Relaxed structures from a DFT study of an N vacancy near the interface of Al2O3 on GaN(0001)

They can include metastable forms and reference structures, such as a clean host or a free molecule. Learned potentials proposed many of the starting structures, and made any amorphous part.

A reaction's end (Al52Ga75H5N74O79, charge +2), relaxed in HSE06:
285
Lattice="11.4785 0 0 -0.4415 11.47 0 -0.3313 -0.3754 23.6772" pbc="T T T"
N 7.85 5.503 0.048
N 0.793 10.1 0.036
N 8.735 2.466 0.115
N 2.52 4.013 0.076
N 10.948 4.792 0.116
N 6.533 0.18 0.232
N 0.333 1.697 0.192
N 4.742 6.272 0.173
N 6.95 8.56 0.153
N 3.897 9.372 0.182
N 1.682 7.068 0.261
N 10.037 7.842 0.31
N 9.15 10.905 0.274
Ga 5.154 1.491 0.66
Ga 2.156 2.202 0.685
Ga 7.345 3.742 0.66
Ga 4.306 4.473 0.737
Ga 2.544 10.64 0.724
Ga 8.292 0.743 0.837
Ga 10.47 3.015 0.753
Ga 1.217 5.243 0.773
Ga 9.565 5.997 0.772
Ga 6.548 6.755 0.758
Ga 3.486 7.585 0.792
Ga 0.346 8.375 0.791
Ga 8.663 9.11 0.845
Ga 5.659 9.839 0.81
Ga 10.961 11.348 0.779
N 5.184 1.447 2.661
N 2.108 2.214 2.67
N 10.5 2.981 2.719
N 7.392 3.735 2.676
N 4.298 4.497 2.713
N 9.603 6.024 2.746
N 6.521 6.792 2.732
N 2.539 10.633 2.702
N 10.953 11.38 2.734
N 8.285 0.701 2.773
N 1.218 5.279 2.76
N 3.434 7.575 2.762
N 0.354 8.345 2.764
N 8.698 9.12 2.789
N 5.641 9.862 2.758
Ga 10.022 7.841 3.219
Ga 3.433 0.95 3.327
Ga 0.354 1.705 3.345
Ga 5.636 3.218 3.318
Ga 2.55 3.979 3.348
Ga 7.827 5.5 3.344
Ga 4.759 6.269 3.344
Ga 1.678 7.06 3.289
Ga 6.505 0.194 3.354
Ga 8.72 2.491 3.357
Ga 10.925 4.747 3.365
Ga 6.937 8.571 3.378
Ga 3.866 9.379 3.357
Ga 0.803 10.137 3.385
Ga 9.179 10.906 3.373
H 10.83 6.937 4.913
N 6.523 0.174 5.309
N 3.428 0.948 5.293
N 0.352 1.687 5.311
N 8.744 2.467 5.32
N 5.631 3.224 5.286
N 2.528 4.003 5.315
N 10.933 4.77 5.341
N 7.817 5.505 5.308
N 4.723 6.294 5.304
N 10.226 7.686 5.283
N 6.981 8.567 5.33
N 3.861 9.352 5.314
N 0.812 10.108 5.335
N 9.206 10.857 5.33
Ga 5.191 1.446 5.947
Ga 4.312 4.494 5.932
Ga -0.076 -0.085 6.001
Ga 8.29 0.68 5.958
Ga 2.105 2.193 5.981
Ga 10.509 2.936 5.984
Ga 7.386 3.712 5.954
Ga 1.206 5.19 6.036
Ga 6.508 6.786 5.957
Ga 3.434 7.58 5.956
Ga 0.48 8.367 6.042
Ga 8.679 9.148 5.991
Ga 5.637 9.87 5.957
Ga 2.569 10.654 5.979
Ga 9.52 5.91 6.059
N -0.062 -0.105 7.944
N 8.306 0.653 7.903
N 5.182 1.442 7.888
N 2.1 2.198 7.932
N 10.526 2.946 7.934
N 7.418 3.73 7.896
N 4.314 4.505 7.866
N 6.539 6.803 7.89
N 3.417 7.565 7.885
N 0.371 8.304 7.947
N 8.787 9.063 7.894
N 5.642 9.867 7.893
N 2.542 10.627 7.917
N 1.217 5.262 7.961
N 9.598 6.003 7.951
Ga 8.741 2.441 8.545
Ga 5.638 3.223 8.509
Ga 4.769 6.287 8.497
Ga 6.98 8.601 8.524
Ga 3.871 9.365 8.545
Ga 6.519 0.194 8.555
Ga 3.432 0.931 8.592
Ga 0.356 1.663 8.644
Ga 2.585 3.965 8.562
Ga 10.902 4.728 8.615
Ga 7.821 5.51 8.592
Ga 1.691 7.047 8.614
Ga 10.079 7.772 8.6
Ga 0.809 10.093 8.639
Ga 9.209 10.874 8.584
N 5.636 3.251 10.424
N 4.786 6.317 10.409
N 7.001 8.662 10.44
N 6.496 0.243 10.492
N 3.403 0.922 10.536
N 8.748 2.448 10.472
N 2.604 3.973 10.507
N 7.814 5.526 10.532
N 10.081 7.747 10.534
N 3.86 9.37 10.472
N 9.228 10.874 10.516
N 0.35 1.63 10.627
N 10.883 4.737 10.564
N 1.706 7.022 10.568
N 0.812 10.011 10.582
Ga 1.231 5.209 11.029
Ga 7.395 3.706 11.06
Ga 4.386 4.551 11.082
Ga 6.515 6.868 11.086
Ga 3.501 7.586 11.097
Ga 8.782 9.104 11.103
Ga 5.64 9.92 11.067
Ga 8.288 0.664 11.171
Ga 5.156 1.516 11.167
Ga 2.13 2.207 11.219
Ga 10.477 2.919 11.163
Ga 2.549 10.61 11.221
Ga 9.537 6.017 11.292
Ga 0.346 8.232 11.275
Ga -0.503 11.265 11.31
H 8.335 0.61 12.707
O 1.1 5.034 12.847
O 6.601 7.404 12.834
O 4.801 1.935 12.929
O 7.32 3.357 12.871
O 4.779 4.777 12.917
O 3.903 7.51 12.885
O 9.093 8.961 12.921
O 5.331 10.003 12.872
O 1.837 2.463 13.046
O 10.394 3.009 13.084
O 9.041 6.137 13.135
O -0.236 10.711 13.097
O 2.561 10.832 13.092
O 0.235 7.848 13.162
Al 5.603 3.297 13.749
Al 8.157 7.68 13.679
Al 0.507 3.596 13.802
Al 5.309 8.395 13.815
Al 8.72 2.906 13.9
Al 4.05 6.075 13.918
Al 4.167 10.904 13.945
Al 0.848 6.382 13.957
Al 10.581 9.209 14.085
Al 1.137 11.132 14.326
Al 2.836 2.396 14.535
O 8.661 1.329 14.747
O -0.282 5.233 14.832
O 2.45 6.198 14.753
Al 9.345 5.741 14.922
O 6.977 8.632 14.853
O 5.54 0.481 15.007
O 4.124 3.582 14.994
O 4.265 9.431 14.974
O 5.098 6.873 15.059
O 9.642 7.628 15.102
O 3.054 0.737 15.21
O 0.43 0.775 15.202
O 6.666 2.982 15.219
O 8.974 4.029 15.185
O 0.707 9.607 15.232
O 9.451 10.256 15.218
Al 10.153 0.512 15.381
O 1.357 3.142 15.358
Al 7.032 1.175 15.589
O 7.538 5.956 15.667
Al 7.971 9.65 15.94
Al 6.51 7.335 16.129
Al 7.461 4.233 16.288
Al 4.509 0.845 16.496
Al 2.445 6.505 16.498
Al 0.628 1.997 16.648
Al -0.138 5.099 16.635
O 7.263 11.102 16.555
Al 4.337 3.959 16.723
Al 4.083 9.172 16.662
O 10.329 1.494 16.832
O 0.754 6.561 16.841
O 2.611 8.224 16.847
Al 0.971 9.049 16.883
O 9.746 5.832 16.971
Al 9.61 7.613 17.025
O 7.97 8.289 17.086
O 6.151 1.444 17.2
O 3.81 2.366 17.279
O 5.913 4.526 17.36
O 3.217 5.213 17.414
O 5.333 8.064 17.356
O 10.757 8.9 17.439
O 0.037 3.602 17.522
O 3.982 10.762 17.466
O 8.499 3.836 17.777
Al 9.531 2.462 18.033
Al 7.139 0.365 18.072
O 1.512 1.421 18.143
O 1.541 9.844 18.468
Al 9.058 5.365 18.706
O 8.489 1.179 18.756
Al 3.272 2.319 18.958
O 9.689 7.213 19.012
Al 5.064 7.687 19.066
Al 10.275 9.325 19.109
Al 1.531 -0.023 19.198
Al 5.88 4.642 19.181
O 5.905 10.797 19.253
O -0.634 11.039 19.302
Al 0.305 3.474 19.384
O 2.134 3.684 19.385
Al 2.918 5.33 19.373
O 4.639 6.019 19.425
O 1.651 6.649 19.45
O 3.739 8.82 19.444
O 8.689 10.126 19.399
Al 4.089 10.659 19.358
O 10.546 2.214 19.496
O 10.689 4.958 19.499
O 3.386 0.605 19.607
Al 1.931 8.452 19.648
Al 9.859 0.514 19.683
O 4.797 3.281 19.67
O 7.52 5.208 19.709
Al -0.212 6.677 19.83
Al 7.108 9.694 19.872
O 6.485 8.104 19.951
O 0.098 8.516 20.09
O 1.575 -0.281 21.136
O 0.526 3.614 21.322
O 3.03 5.155 21.311
O 3.973 10.63 21.33
O 9.318 0.646 21.417
O 6.722 2.099 21.36
Al 5.228 2.951 21.535
O 5.794 4.776 21.548
O 2.026 8.647 21.474
O 3.405 2.29 21.563
O 8.947 3.866 21.594
Al 7.587 5.133 21.633
O 10.782 6.335 21.58
O 7.233 9.761 21.646
Al 3.159 0.462 21.659
O 8.012 6.922 21.742
Al 0.468 9.596 21.749
Al 2.231 3.647 21.84
O 4.822 7.646 21.757
O 10.025 9.267 21.769
Al 8.337 2.143 21.897
Al 10.598 4.527 21.883
Al 6.62 8.072 21.88
Al 4.47 5.901 21.975
Al 3.655 9.009 21.989
Al 9.617 7.534 22.145
Al 8.76 10.487 22.122
H 6.238 -0.227 22.89
H -0.021 1.304 22.85
H 1.351 6.715 22.919
N 3.087 0.521 23.652
N 5.253 2.872 23.663
